Relaxed structures from a DFT study of an adlayer of chd on Ru/Si-terminated CsCl-type RuSi(110)

They can include metastable forms and reference structures, such as a clean host or a free molecule. Learned potentials proposed many of the starting structures, and made any amorphous part.

A slab (C18H24Ru56Si56), relaxed in rev-vdW-DF2 with the first 56 atoms held:
154
Lattice="14.3579 0 0 -4.786 11.8446 0 0 0 25" pbc="T T F"
Si 3.59 0 6
Si 10.768 0 6
Ru 1.196 0.846 6
Ru 8.375 0.846 6
Si 5.982 1.692 6
Si 13.161 1.692 6
Ru 3.59 2.538 6
Ru 10.768 2.538 6
Si 1.196 3.384 6
Si 8.375 3.384 6
Ru -1.196 4.23 6
Ru 5.982 4.23 6
Si 3.59 5.076 6
Si 10.768 5.076 6
Ru 1.196 5.922 6
Ru 8.375 5.922 6
Si -1.196 6.768 6
Si 5.982 6.768 6
Ru 3.59 7.614 6
Ru 10.768 7.614 6
Si 1.197 8.46 6
Si 8.375 8.46 6
Ru -1.196 9.306 6
Ru 5.982 9.306 6
Si -3.59 10.152 6
Si 3.59 10.152 6
Ru 1.197 10.999 6
Ru 8.375 10.999 6
Si 0 0 8.072
Si 7.179 0 8.072
Ru 4.786 0.846 8.072
Ru 11.965 0.846 8.072
Si 2.393 1.692 8.072
Si 9.572 1.692 8.072
Ru 0 2.538 8.072
Ru 7.179 2.538 8.072
Si 4.786 3.384 8.072
Si 11.965 3.384 8.072
Ru 2.393 4.23 8.072
Ru 9.572 4.23 8.072
Si 0 5.076 8.072
Si 7.179 5.076 8.072
Ru -2.393 5.922 8.072
Ru 4.786 5.922 8.072
Si 2.393 6.768 8.072
Si 9.572 6.768 8.072
Ru 0 7.614 8.072
Ru 7.179 7.614 8.072
Si -2.393 8.46 8.072
Si 4.786 8.46 8.072
Ru 2.393 9.306 8.072
Ru 9.572 9.306 8.072
Si 0 10.152 8.072
Si 7.179 10.152 8.072
Ru -2.393 10.999 8.072
Ru 4.786 10.999 8.072
Ru 8.43 0.82 10.133
Ru 1.155 0.891 10.135
Si 5.982 1.704 10.143
Ru 3.557 2.583 10.112
Ru 10.741 2.584 10.145
Ru 5.982 4.229 10.072
Ru 1.226 5.87 10.143
Ru 8.409 5.876 10.111
Si 5.982 6.758 10.143
Ru 3.538 7.643 10.13
Ru 10.809 7.573 10.133
Ru -1.19 9.309 10.083
Ru 5.935 9.355 10.115
Ru 1.242 10.95 10.116
Ru 8.374 10.995 10.08
Si 10.779 0.001 10.2
Si 13.154 1.681 10.187
Si 8.367 3.385 10.21
Ru -1.198 4.231 10.176
Si 3.598 5.074 10.207
Si -1.189 6.781 10.187
Si 1.185 8.465 10.2
Si 8.37 8.477 10.162
Si -3.589 10.153 10.167
Si -1.189 11.83 10.165
Si 1.2 3.382 10.269
Si 10.764 5.079 10.266
Si 3.592 10.149 10.255
Ru 4.802 0.847 12.072
Ru 11.979 0.83 12.13
Si 2.444 1.648 12.138
Ru 7.146 2.525 12.108
Ru 4.818 5.938 12.103
Si 9.518 6.814 12.137
Ru -0.007 7.624 12.129
Ru 7.162 7.614 12.066
Ru 9.585 9.314 12.104
Ru -2.408 10.991 12.103
Si 7.139 0.048 12.15
Si 9.562 1.697 12.248
Si 11.994 3.316 12.171
Si -0.034 5.146 12.171
Si 7.156 5.081 12.249
Si 2.409 6.759 12.236
Si 4.815 8.431 12.179
Si 7.195 10.126 12.242
Si 4.811 3.381 12.253
Ru 2.423 4.185 12.346
Ru 9.549 4.273 12.341
Si -2.387 8.481 12.26
Ru 2.419 9.309 12.335
Si -0.019 10.169 12.251
Ru 4.776 10.971 12.336
Si 9.566 11.828 12.257
Ru 0.05 2.56 12.361
Ru 11.91 5.914 12.358
C 10.395 4.203 14.442
C 1.578 4.258 14.445
C 11.573 5.09 14.45
C 2.608 10.248 14.419
C 3.818 11.098 14.424
H 2.045 0.44 14.543
C 0.395 3.377 14.453
H 9.91 8.019 14.55
H 8.452 0.314 14.639
H 3.899 1.801 14.62
C 0.521 1.982 14.596
C 2.864 3.703 14.586
C 9.106 4.751 14.583
C 11.44 6.483 14.596
H 8.063 6.648 14.613
C 2.717 8.853 14.593
C 5.091 10.524 14.602
H 1.66 10.747 14.636
H 10.569 3.152 14.689
H 1.408 5.309 14.691
H 4.204 7.277 14.652
H 6.079 8.599 14.669
H -0.537 3.838 14.765
H 8.303 4.055 14.845
H -1.849 4.634 14.756
H -0.383 1.442 14.893
H 3.67 4.395 14.851
H -2.017 7.028 14.892
H 1.796 8.329 14.864
H 5.901 11.209 14.872
C 1.81 1.371 15.099
C 3.05 2.299 15.126
C 8.912 6.153 15.124
C 10.148 7.087 15.102
C 3.979 8.234 15.162
C 5.245 9.128 15.169
H 1.597 1.032 16.13
H 10.36 7.422 16.134
H 3.376 2.427 16.175
H 8.582 6.024 16.171
H 3.735 7.956 16.204
H 5.576 9.265 16.215

A slab (C18H24Ru56Si56), relaxed in rev-vdW-DF2 with the first 56 atoms held:
154
Lattice="14.3579 0 0 -4.786 11.8446 0 0 0 25" pbc="T T F"
Si 3.59 0 6
Si 10.768 0 6
Ru 1.196 0.846 6
Ru 8.375 0.846 6
Si 5.982 1.692 6
Si 13.161 1.692 6
Ru 3.59 2.538 6
Ru 10.768 2.538 6
Si 1.196 3.384 6
Si 8.375 3.384 6
Ru -1.196 4.23 6
Ru 5.982 4.23 6
Si 3.59 5.076 6
Si 10.768 5.076 6
Ru 1.196 5.922 6
Ru 8.375 5.922 6
Si -1.196 6.768 6
Si 5.982 6.768 6
Ru 3.59 7.614 6
Ru 10.768 7.614 6
Si 1.197 8.46 6
Si 8.375 8.46 6
Ru -1.196 9.306 6
Ru 5.982 9.306 6
Si -3.59 10.152 6
Si 3.59 10.152 6
Ru 1.197 10.999 6
Ru 8.375 10.999 6
Si 0 0 8.072
Si 7.179 0 8.072
Ru 4.786 0.846 8.072
Ru 11.965 0.846 8.072
Si 2.393 1.692 8.072
Si 9.572 1.692 8.072
Ru 0 2.538 8.072
Ru 7.179 2.538 8.072
Si 4.786 3.384 8.072
Si 11.965 3.384 8.072
Ru 2.393 4.23 8.072
Ru 9.572 4.23 8.072
Si 0 5.076 8.072
Si 7.179 5.076 8.072
Ru -2.393 5.922 8.072
Ru 4.786 5.922 8.072
Si 2.393 6.768 8.072
Si 9.572 6.768 8.072
Ru 0 7.614 8.072
Ru 7.179 7.614 8.072
Si -2.393 8.46 8.072
Si 4.786 8.46 8.072
Ru 2.393 9.306 8.072
Ru 9.572 9.306 8.072
Si 0 10.152 8.072
Si 7.179 10.152 8.072
Ru -2.393 10.999 8.072
Ru 4.786 10.999 8.072
Ru 1.178 0.833 10.07
Ru 8.416 0.784 10.117
Ru 3.606 2.528 10.076
Ru 10.819 2.495 10.115
Si 1.208 3.364 10.145
Si 8.376 3.384 10.134
Ru -1.226 4.286 10.126
Ru 5.95 4.288 10.112
Ru 1.181 5.975 10.13
Ru 8.348 5.994 10.125
Ru 3.62 7.567 10.145
Ru 10.802 7.565 10.13
Ru -1.16 9.264 10.13
Ru 1.187 11.002 10.091
Ru 8.322 11.035 10.127
Si 3.58 0.013 10.187
Si 5.965 1.675 10.159
Si 13.176 1.682 10.206
Si 3.583 5.068 10.207
Si 10.774 5.087 10.189
Si 1.199 8.469 10.204
Si 8.384 8.469 10.202
Ru 5.971 9.3 10.178
Si 3.571 10.148 10.186
Si -3.594 10.17 10.152
Si 10.767 0.005 10.267
Si -1.187 6.769 10.265
Si 5.983 6.766 10.27
Ru 4.78 0.849 12.133
Ru 7.164 2.523 12.053
Ru 0.033 2.551 12.097
Ru 2.37 4.179 12.098
Ru 9.56 4.223 12.067
Si 7.197 5.008 12.148
Ru 2.388 9.326 12.131
Ru 9.6 9.34 12.103
Ru -2.401 11.011 12.104
Si 9.534 1.746 12.151
Si 4.768 3.354 12.229
Si 11.981 3.395 12.199
Si 0.031 5.038 12.19
Si 2.393 6.734 12.237
Si 9.585 6.777 12.217
Si -2.419 8.528 12.157
Si 4.734 8.512 12.174
Si 7.245 10.11 12.156
Si -0.009 10.168 12.245
Si 0.034 0.028 12.306
Si 7.158 0.011 12.255
Ru 11.938 0.865 12.344
Ru 0.002 7.588 12.341
Si 2.385 1.678 12.377
Ru -2.353 5.933 12.354
Ru 4.811 5.895 12.351
Ru 7.148 7.564 12.366
Ru 4.807 11.048 12.357
C 11.7 0.042 14.445
C -2.15 6.891 14.431
C -0.941 7.745 14.42
C 5.678 11.08 14.447
H 8.464 4.96 14.523
C 5.053 6.724 14.457
C 6.29 7.53 14.462
C 11.625 1.439 14.59
H 8.265 1.787 14.586
H 10.175 3.048 14.561
H 6.547 3.694 14.631
C 5.127 5.326 14.595
C -2.041 5.498 14.613
C 7.554 6.926 14.596
C 0.334 7.169 14.595
H 11.262 7.393 14.649
H -1.091 8.805 14.641
C 4.415 11.68 14.598
H -0.545 3.929 14.662
H 1.322 5.241 14.686
H 4.125 7.247 14.699
H 5.786 10.043 14.747
H 7.843 11.366 14.691
H 6.186 8.562 14.783
H 12.554 1.949 14.86
H 4.2 4.808 14.858
H 11.398 4.976 14.893
H 8.374 7.589 14.89
H 1.139 7.86 14.865
H 3.594 11.019 14.889
C 9.075 1.25 15.118
C 10.367 2.105 15.113
C 6.38 4.666 15.135
C 7.684 5.504 15.097
C -0.775 4.883 15.176
C 0.488 5.779 15.18
H 8.088 5.581 16.124
H 8.716 1.15 16.159
H 10.596 2.413 16.15
H 6.15 4.412 16.186
H -1.013 4.601 16.219
H 0.817 5.927 16.225

A slab (C18H24Ru56Si56), relaxed in rev-vdW-DF2 with the first 56 atoms held:
154
Lattice="14.3579 0 0 -4.786 11.8446 0 0 0 25" pbc="T T F"
Si 3.59 0 6
Si 10.768 0 6
Ru 1.196 0.846 6
Ru 8.375 0.846 6
Si 5.982 1.692 6
Si 13.161 1.692 6
Ru 3.59 2.538 6
Ru 10.768 2.538 6
Si 1.196 3.384 6
Si 8.375 3.384 6
Ru -1.196 4.23 6
Ru 5.982 4.23 6
Si 3.59 5.076 6
Si 10.768 5.076 6
Ru 1.196 5.922 6
Ru 8.375 5.922 6
Si -1.196 6.768 6
Si 5.982 6.768 6
Ru 3.59 7.614 6
Ru 10.768 7.614 6
Si 1.197 8.46 6
Si 8.375 8.46 6
Ru -1.196 9.306 6
Ru 5.982 9.306 6
Si -3.59 10.152 6
Si 3.59 10.152 6
Ru 1.197 10.999 6
Ru 8.375 10.999 6
Si 0 0 8.072
Si 7.179 0 8.072
Ru 4.786 0.846 8.072
Ru 11.965 0.846 8.072
Si 2.393 1.692 8.072
Si 9.572 1.692 8.072
Ru 0 2.538 8.072
Ru 7.179 2.538 8.072
Si 4.786 3.384 8.072
Si 11.965 3.384 8.072
Ru 2.393 4.23 8.072
Ru 9.572 4.23 8.072
Si 0 5.076 8.072
Si 7.179 5.076 8.072
Ru -2.393 5.922 8.072
Ru 4.786 5.922 8.072
Si 2.393 6.768 8.072
Si 9.572 6.768 8.072
Ru 0 7.614 8.072
Ru 7.179 7.614 8.072
Si -2.393 8.46 8.072
Si 4.786 8.46 8.072
Ru 2.393 9.306 8.072
Ru 9.572 9.306 8.072
Si 0 10.152 8.072
Si 7.179 10.152 8.072
Ru -2.393 10.999 8.072
Ru 4.786 10.999 8.072
Ru 1.172 0.898 10.139
Ru 8.341 0.911 10.133
Ru 3.616 2.482 10.133
Ru 10.792 2.474 10.132
Ru -1.163 4.158 10.102
Ru 6.005 4.188 10.111
Si 3.57 5.098 10.141
Si 10.764 5.096 10.148
Ru 1.171 5.929 10.079
Si -1.181 6.8 10.142
Ru 3.597 7.626 10.061
Ru 10.758 7.653 10.077
Ru -1.175 9.314 10.088
Ru 6.018 9.287 10.102
Si 3.596 10.135 10.15
Ru 1.173 11.038 10.124
Ru 8.384 11.009 10.14
Si 1.195 3.389 10.211
Si 8.375 3.389 10.207
Ru 8.35 5.969 10.175
Si 5.96 6.793 10.195
Si 1.209 8.447 10.19
Si -3.55 10.151 10.165
Si -1.186 11.837 10.206
Si 5.981 11.835 10.2
Si 5.981 1.698 10.263
Si 13.162 1.682 10.253
Si 8.371 8.446 10.258
Ru -2.327 5.937 12.039
Si 11.976 3.429 12.127
Ru 9.636 4.197 12.105
Ru 2.418 4.266 12.097
Si 7.104 5.099 12.144
Ru 4.733 5.919 12.088
Ru -0.003 7.625 12.136
Ru 2.418 9.285 12.103
Ru -2.387 10.99 12.118
Ru 4.734 10.992 12.101
Si 2.401 1.715 12.228
Si 9.555 1.676 12.227
Si 4.75 3.423 12.189
Si 0.047 5.103 12.249
Ru 9.57 9.253 12.232
Si 0.001 10.125 12.245
Si 7.101 10.187 12.157
Si -4.745 11.781 12.153
Si 2.406 11.777 12.155
Ru 12.014 0.839 12.347
Ru 4.832 0.852 12.342
Ru 7.138 7.701 12.299
Si -2.404 8.44 12.301
Si 4.753 8.448 12.348
Ru -0.04 2.557 12.35
Ru 7.122 2.608 12.352
Si 2.373 6.778 12.379
Si 9.714 6.752 12.415
C 9.207 6.247 14.253
C 5.778 0.743 14.424
C 12.907 0.791 14.436
C -0.232 1.626 14.434
C 6.965 1.626 14.427
H 9.148 5.142 14.354
C 7.849 6.876 14.372
C 7.848 8.284 14.425
C 9.158 8.988 14.391
H 10.697 3.328 14.519
H 7.925 1.148 14.638
C 4.488 1.288 14.594
C 11.632 1.379 14.576
C -0.329 3.023 14.591
C 6.821 3.016 14.607
H 0.709 1.118 14.658
H 3.461 3.197 14.661
H -1.768 4.632 14.669
H 5.297 4.556 14.682
H 9.042 10.036 14.688
H 1.168 11.534 14.657
H 8.247 11.589 14.72
H 7.012 6.321 14.807
H 6.979 8.799 14.849
H 3.7 0.579 14.867
H 10.821 0.703 14.862
H 0.591 3.549 14.866
H 7.726 3.558 14.897
H 11.223 6.428 15.015
C 11.479 2.794 15.095
H -3.161 8.755 15.11
C 4.298 2.678 15.169
C 5.543 3.599 15.18
C 12.769 3.653 15.15
C 10.217 6.797 15.275
C 10.2 8.34 15.323
H 11.067 2.707 16.117
H 3.956 2.529 16.21
H -1.364 3.888 16.207
H 5.777 3.866 16.228
H 9.972 6.385 16.27
H 9.951 8.656 16.355

A slab (C24H32Ru56Si56), relaxed in rev-vdW-DF2 with the first 56 atoms held:
168
Lattice="14.3579 0 0 -4.786 11.8446 0 0 0 25" pbc="T T F"
Si 3.59 0 6
Si 10.768 0 6
Ru 1.196 0.846 6
Ru 8.375 0.846 6
Si 5.982 1.692 6
Si 13.161 1.692 6
Ru 3.59 2.538 6
Ru 10.768 2.538 6
Si 1.196 3.384 6
Si 8.375 3.384 6
Ru -1.196 4.23 6
Ru 5.982 4.23 6
Si 3.59 5.076 6
Si 10.768 5.076 6
Ru 1.196 5.922 6
Ru 8.375 5.922 6
Si -1.196 6.768 6
Si 5.982 6.768 6
Ru 3.59 7.614 6
Ru 10.768 7.614 6
Si 1.197 8.46 6
Si 8.375 8.46 6
Ru -1.196 9.306 6
Ru 5.982 9.306 6
Si -3.59 10.152 6
Si 3.59 10.152 6
Ru 1.197 10.999 6
Ru 8.375 10.999 6
Si 0 0 8.072
Si 7.179 0 8.072
Ru 4.786 0.846 8.072
Ru 11.965 0.846 8.072
Si 2.393 1.692 8.072
Si 9.572 1.692 8.072
Ru 0 2.538 8.072
Ru 7.179 2.538 8.072
Si 4.786 3.384 8.072
Si 11.965 3.384 8.072
Ru 2.393 4.23 8.072
Ru 9.572 4.23 8.072
Si 0 5.076 8.072
Si 7.179 5.076 8.072
Ru -2.393 5.922 8.072
Ru 4.786 5.922 8.072
Si 2.393 6.768 8.072
Si 9.572 6.768 8.072
Ru 0 7.614 8.072
Ru 7.179 7.614 8.072
Si -2.393 8.46 8.072
Si 4.786 8.46 8.072
Ru 2.393 9.306 8.072
Ru 9.572 9.306 8.072
Si 0 10.152 8.072
Si 7.179 10.152 8.072
Ru -2.393 10.999 8.072
Ru 4.786 10.999 8.072
Ru 1.234 0.767 10.131
Ru 8.404 0.777 10.127
Ru 3.627 2.496 10.102
Ru 10.808 2.478 10.103
Si 1.193 3.388 10.118
Si 8.372 3.413 10.135
Ru -1.248 4.287 10.12
Si 10.759 5.098 10.149
Ru 1.166 5.987 10.117
Ru 8.384 5.974 10.079
Ru 3.615 7.584 10.114
Ru 10.817 7.58 10.136
Ru 5.978 9.31 10.143
Ru 8.339 11.048 10.131
Ru 1.155 11.061 10.139
Si 5.988 1.698 10.181
Si 13.155 1.679 10.185
Ru 5.962 4.291 10.156
Si 3.586 5.098 10.172
Si 1.208 8.465 10.186
Si 8.407 8.463 10.17
Ru -1.183 9.304 10.181
Si -3.586 10.145 10.187
Si 3.588 10.145 10.182
Si 3.594 0.01 10.274
Si -1.188 6.769 10.275
Si 5.986 6.756 10.259
Si 5.98 11.835 10.251
Si 9.562 1.725 12.126
Ru 0.017 2.544 12.054
Ru 7.229 2.521 12.074
Si 4.753 3.421 12.148
Ru 2.374 4.222 12.05
Ru 9.61 4.231 12.054
Ru 2.377 9.338 12.113
Ru 9.575 9.329 12.108
Si 7.154 0.007 12.246
Si 14.351 0.011 12.236
Si 2.358 1.746 12.161
Si 11.989 3.385 12.198
Si 0.019 5.02 12.164
Ru 7.18 7.562 12.235
Si -2.45 8.504 12.17
Si 4.728 8.503 12.169
Si 0.042 10.101 12.177
Si 7.215 10.095 12.153
Ru 11.914 0.869 12.347
Ru 4.763 6.011 12.313
Si 9.539 6.746 12.276
Si 2.404 6.769 12.253
Ru 4.832 10.998 12.348
Ru 4.743 0.944 12.352
Ru -2.377 5.942 12.359
Ru 0.016 7.537 12.361
Ru -2.31 11.027 12.377
Si 7.306 5.054 12.492
C 6.814 4.636 14.354
C 5.457 5.268 14.44
C 5.455 6.675 14.447
C 6.761 7.381 14.4
C -0.872 7.55 14.446
C 5.704 10.967 14.434
C 6.92 11.804 14.439
C 4.546 0.113 14.454
H 8.255 1.65 14.548
H 6.761 3.539 14.479
C -2.103 6.737 14.458
C -1.441 11.102 14.459
C 11.609 1.357 14.59
C 4.414 1.507 14.594
H 1.052 1.731 14.569
H 10.14 2.944 14.575
H 2.906 3.06 14.568
H -0.548 3.748 14.555
H 1.347 5.014 14.606
C -2.019 5.34 14.605
C 0.396 6.96 14.597
C 4.428 11.555 14.569
C -2.731 11.653 14.597
H 11.329 7.253 14.721
H 6.643 8.434 14.672
H -0.988 8.59 14.732
H 5.829 9.925 14.731
H 7.862 11.299 14.667
H 0.708 11.473 14.698
H 4.577 7.204 14.832
H -1.287 10.081 14.795
H 12.527 1.878 14.874
H 5.319 2.053 14.877
H 4.607 4.722 14.86
H 11.417 4.824 14.889
H 1.21 7.632 14.887
H 3.617 10.879 14.857
H -3.521 10.958 14.896
C 9.061 1.121 15.098
C 1.872 1.219 15.115
C 10.339 1.997 15.116
C 3.131 2.122 15.118
C -0.752 4.682 15.118
H 8.837 4.85 15.075
C 0.531 5.551 15.132
H 8.795 7.187 15.131
C 7.833 5.222 15.345
C 7.803 6.765 15.355
H 8.683 1.021 16.133
H 1.507 1.111 16.154
H 10.552 2.296 16.161
H 3.346 2.433 16.158
H -0.977 4.359 16.152
H 0.878 5.66 16.177
H 7.612 4.835 16.356
H 7.549 7.106 16.377

A slab (C24H32Ru56Si56), relaxed in rev-vdW-DF2 with the first 56 atoms held:
168
Lattice="14.3579 0 0 -4.786 11.8446 0 0 0 25" pbc="T T F"
Si 3.59 0 6
Si 10.768 0 6
Ru 1.196 0.846 6
Ru 8.375 0.846 6
Si 5.982 1.692 6
Si 13.161 1.692 6
Ru 3.59 2.538 6
Ru 10.768 2.538 6
Si 1.196 3.384 6
Si 8.375 3.384 6
Ru -1.196 4.23 6
Ru 5.982 4.23 6
Si 3.59 5.076 6
Si 10.768 5.076 6
Ru 1.196 5.922 6
Ru 8.375 5.922 6
Si -1.196 6.768 6
Si 5.982 6.768 6
Ru 3.59 7.614 6
Ru 10.768 7.614 6
Si 1.197 8.46 6
Si 8.375 8.46 6
Ru -1.196 9.306 6
Ru 5.982 9.306 6
Si -3.59 10.152 6
Si 3.59 10.152 6
Ru 1.197 10.999 6
Ru 8.375 10.999 6
Si 0 0 8.072
Si 7.179 0 8.072
Ru 4.786 0.846 8.072
Ru 11.965 0.846 8.072
Si 2.393 1.692 8.072
Si 9.572 1.692 8.072
Ru 0 2.538 8.072
Ru 7.179 2.538 8.072
Si 4.786 3.384 8.072
Si 11.965 3.384 8.072
Ru 2.393 4.23 8.072
Ru 9.572 4.23 8.072
Si 0 5.076 8.072
Si 7.179 5.076 8.072
Ru -2.393 5.922 8.072
Ru 4.786 5.922 8.072
Si 2.393 6.768 8.072
Si 9.572 6.768 8.072
Ru 0 7.614 8.072
Ru 7.179 7.614 8.072
Si -2.393 8.46 8.072
Si 4.786 8.46 8.072
Ru 2.393 9.306 8.072
Ru 9.572 9.306 8.072
Si 0 10.152 8.072
Si 7.179 10.152 8.072
Ru -2.393 10.999 8.072
Ru 4.786 10.999 8.072
Ru 1.187 0.776 10.077
Ru 8.407 0.787 10.118
Ru 3.631 2.522 10.067
Ru 10.821 2.482 10.123
Si 1.219 3.345 10.149
Si 8.376 3.382 10.134
Ru -1.222 4.274 10.11
Ru 5.958 4.287 10.11
Ru 1.164 5.999 10.124
Ru 8.353 6.003 10.129
Ru 3.63 7.561 10.137
Ru 10.816 7.566 10.13
Ru 1.173 11.032 10.103
Ru 8.322 11.033 10.135
Si 5.986 1.69 10.16
Si 13.179 1.68 10.185
Si 3.591 5.074 10.177
Si 10.78 5.083 10.188
Si 1.203 8.471 10.188
Si 8.379 8.471 10.179
Ru -1.199 9.329 10.157
Ru 5.972 9.307 10.181
Si -3.601 10.156 10.187
Si 3.573 10.154 10.188
Si 3.563 0.039 10.272
Si 10.763 0.001 10.275
Si -1.191 6.772 10.259
Si 5.987 6.766 10.277
Ru 0.035 2.539 12.092
Ru 7.176 2.538 12.06
Ru 2.374 4.222 12.064
Ru 9.559 4.224 12.064
Si 0.03 5.034 12.145
Si -2.426 8.527 12.142
Ru 2.401 9.296 12.118
Ru 9.568 9.281 12.105
Si 0.048 0.043 12.238
Ru 4.763 0.827 12.243
Si 9.541 1.746 12.154
Si 4.748 3.341 12.199
Si 11.988 3.374 12.195
Si 7.205 5.019 12.152
Si 2.403 6.748 12.235
Si 9.585 6.757 12.239
Si 4.742 8.506 12.174
Si 0.064 10.122 12.155
Si 7.235 10.109 12.171
Si 7.14 0.005 12.268
Ru -2.341 5.881 12.342
Ru 4.824 5.875 12.348
Ru -0.045 7.605 12.347
Ru -2.408 11.049 12.325
Ru 11.95 0.838 12.358
Ru 7.13 7.58 12.371
Ru 4.783 11.07 12.361
Si 2.34 1.84 12.824
C 4.118 0.742 14.389
C 5.047 6.718 14.448
C -2.17 6.781 14.43
C -0.983 7.66 14.422
C -1.245 11.241 14.412
C 11.67 0.02 14.461
H 10.162 3.03 14.543
H 8.457 4.95 14.541
C 6.282 7.524 14.46
H -0.528 10.42 14.527
C 5.643 11.067 14.451
C 11.609 1.418 14.605
C 3.06 1.788 14.634
H 8.246 1.793 14.593
H 6.541 3.69 14.604
H -0.501 3.851 14.614
H 1.336 5.204 14.598
C 5.117 5.32 14.588
C -2.026 5.391 14.594
C 7.545 6.916 14.599
C 0.312 7.117 14.576
C -2.625 11 14.628
C 4.383 11.678 14.594
H 4.117 7.242 14.682
H 11.229 7.255 14.657
H -1.161 8.696 14.708
H 5.738 10.028 14.747
H 7.805 11.334 14.716
H 0.401 0.445 14.811
H 3.513 2.777 14.805
H 6.18 8.553 14.791
H -2.919 9.961 14.795
H 5.067 0.844 14.938
H 12.539 1.921 14.885
H 4.185 4.814 14.856
H 11.428 4.842 14.873
H 8.365 7.575 14.898
H 1.098 7.823 14.864
H 3.557 11.021 14.882
C 9.054 1.247 15.123
C 10.35 2.096 15.111
C 6.367 4.652 15.127
C -0.741 4.799 15.139
C 7.669 5.494 15.104
C 0.506 5.718 15.128
C 1.3 0.162 15.386
C 2.082 1.426 15.751
H 1.387 2.263 15.938
H 10.574 2.421 16.145
H 8.059 5.577 16.136
H 8.7 1.146 16.166
H 6.137 4.381 16.174
H -0.961 4.509 16.184
H 0.862 5.846 16.167
H -3.857 11.507 16.299
H 2.651 1.26 16.687

A slab (C24H32Ru56Si56), relaxed in rev-vdW-DF2 with the first 56 atoms held:
168
Lattice="14.3579 0 0 -4.786 11.8446 0 0 0 25" pbc="T T F"
Si 3.59 0 6
Si 10.768 0 6
Ru 1.196 0.846 6
Ru 8.375 0.846 6
Si 5.982 1.692 6
Si 13.161 1.692 6
Ru 3.59 2.538 6
Ru 10.768 2.538 6
Si 1.196 3.384 6
Si 8.375 3.384 6
Ru -1.196 4.23 6
Ru 5.982 4.23 6
Si 3.59 5.076 6
Si 10.768 5.076 6
Ru 1.196 5.922 6
Ru 8.375 5.922 6
Si -1.196 6.768 6
Si 5.982 6.768 6
Ru 3.59 7.614 6
Ru 10.768 7.614 6
Si 1.197 8.46 6
Si 8.375 8.46 6
Ru -1.196 9.306 6
Ru 5.982 9.306 6
Si -3.59 10.152 6
Si 3.59 10.152 6
Ru 1.197 10.999 6
Ru 8.375 10.999 6
Si 0 0 8.072
Si 7.179 0 8.072
Ru 4.786 0.846 8.072
Ru 11.965 0.846 8.072
Si 2.393 1.692 8.072
Si 9.572 1.692 8.072
Ru 0 2.538 8.072
Ru 7.179 2.538 8.072
Si 4.786 3.384 8.072
Si 11.965 3.384 8.072
Ru 2.393 4.23 8.072
Ru 9.572 4.23 8.072
Si 0 5.076 8.072
Si 7.179 5.076 8.072
Ru -2.393 5.922 8.072
Ru 4.786 5.922 8.072
Si 2.393 6.768 8.072
Si 9.572 6.768 8.072
Ru 0 7.614 8.072
Ru 7.179 7.614 8.072
Si -2.393 8.46 8.072
Si 4.786 8.46 8.072
Ru 2.393 9.306 8.072
Ru 9.572 9.306 8.072
Si 0 10.152 8.072
Si 7.179 10.152 8.072
Ru -2.393 10.999 8.072
Ru 4.786 10.999 8.072
Ru 1.243 0.822 10.113
Ru 8.422 0.822 10.113
Ru 3.595 2.545 10.149
Ru 10.773 2.545 10.15
Ru -1.233 4.288 10.131
Ru 5.946 4.289 10.131
Ru 1.228 5.85 10.127
Ru 8.407 5.851 10.127
Ru 3.622 7.556 10.108
Ru 10.802 7.556 10.108
Si 1.175 8.497 10.14
Si 8.354 8.496 10.14
Ru -1.248 9.353 10.115
Ru 5.931 9.353 10.116
Ru 1.206 11.049 10.064
Ru 8.385 11.05 10.065
Si 6.01 1.685 10.165
Si 13.189 1.686 10.165
Si 1.196 3.375 10.19
Si 8.375 3.375 10.19
Si -1.201 6.77 10.173
Si 5.977 6.77 10.173
Si -3.601 10.179 10.166
Si 3.578 10.178 10.166
Si 3.588 5.069 10.262
Si 10.767 5.069 10.262
Si -1.185 11.814 10.278
Si 5.994 11.814 10.278
Ru -0.023 2.549 12.105
Ru 7.156 2.549 12.105
Si 2.369 6.812 12.125
Si 9.548 6.812 12.125
Ru 0.007 7.617 12.062
Ru 7.186 7.617 12.062
Ru 2.397 9.3 12.064
Ru 9.576 9.299 12.063
Ru 4.795 0.777 12.249
Ru 11.973 0.778 12.249
Si 2.326 1.73 12.16
Si 9.505 1.73 12.16
Si 4.81 3.326 12.158
Si 11.989 3.326 12.159
Si -0.025 5.08 12.229
Si 7.154 5.08 12.229
Si -2.389 8.492 12.179
Si 4.79 8.492 12.18
Ru -2.417 11.076 12.318
Ru 4.762 11.075 12.318
Si 2.343 11.805 12.303
Si 9.521 11.805 12.305
Ru 2.43 4.239 12.352
Ru 9.609 4.24 12.352
Ru 4.738 5.954 12.354
Ru 11.917 5.953 12.354
Si 0.102 10.096 12.666
Si 7.28 10.097 12.663
C 4.319 0.705 14.411
C 11.488 0.706 14.409
C 3.273 4.243 14.447
C 10.45 4.246 14.448
C 4.496 5.072 14.448
C 11.674 5.072 14.448
C 3.01 0.004 14.462
H 1.061 6.79 14.508
H 8.244 6.799 14.505
C -0.415 9.812 14.531
C 6.771 9.813 14.531
C -1.769 10.448 14.542
C 5.415 10.441 14.545
C 5.398 11.841 14.461
H 4.195 1.769 14.621
H 11.357 1.769 14.618
C 2.001 4.839 14.569
C 9.178 4.845 14.569
C 4.406 6.471 14.591
C 11.588 6.471 14.59
H 2.95 8.075 14.574
H 10.137 8.079 14.574
H -1.749 4.56 14.689
H 5.432 4.562 14.69
H -0.469 8.725 14.701
H 6.724 8.726 14.704
H 9.29 0.54 14.788
H 2.12 0.554 14.787
H 3.388 3.206 14.765
H 10.561 3.209 14.767
H 1.185 4.17 14.861
H 8.361 4.179 14.861
H -1.85 6.986 14.882
H 5.324 6.988 14.883
H -2.643 9.917 14.929
H 4.543 9.905 14.929
C 1.852 6.258 15.078
C 9.033 6.265 15.076
C 3.138 7.121 15.11
C 10.322 7.125 15.109
H 6.325 0.581 15.226
H 13.486 0.608 15.248
H 1.608 10.087 15.223
H 8.801 10.114 15.191
C 5.332 0.15 15.429
C 12.499 0.158 15.434
C 0.601 10.456 15.489
C 7.793 10.464 15.478
H 1.454 6.173 16.106
H 8.633 6.183 16.104
H 3.348 7.409 16.157
H 10.533 7.411 16.157
H 5.028 0.532 16.423
H 12.174 0.524 16.428
H 0.401 10.11 16.519
H 7.618 10.107 16.509
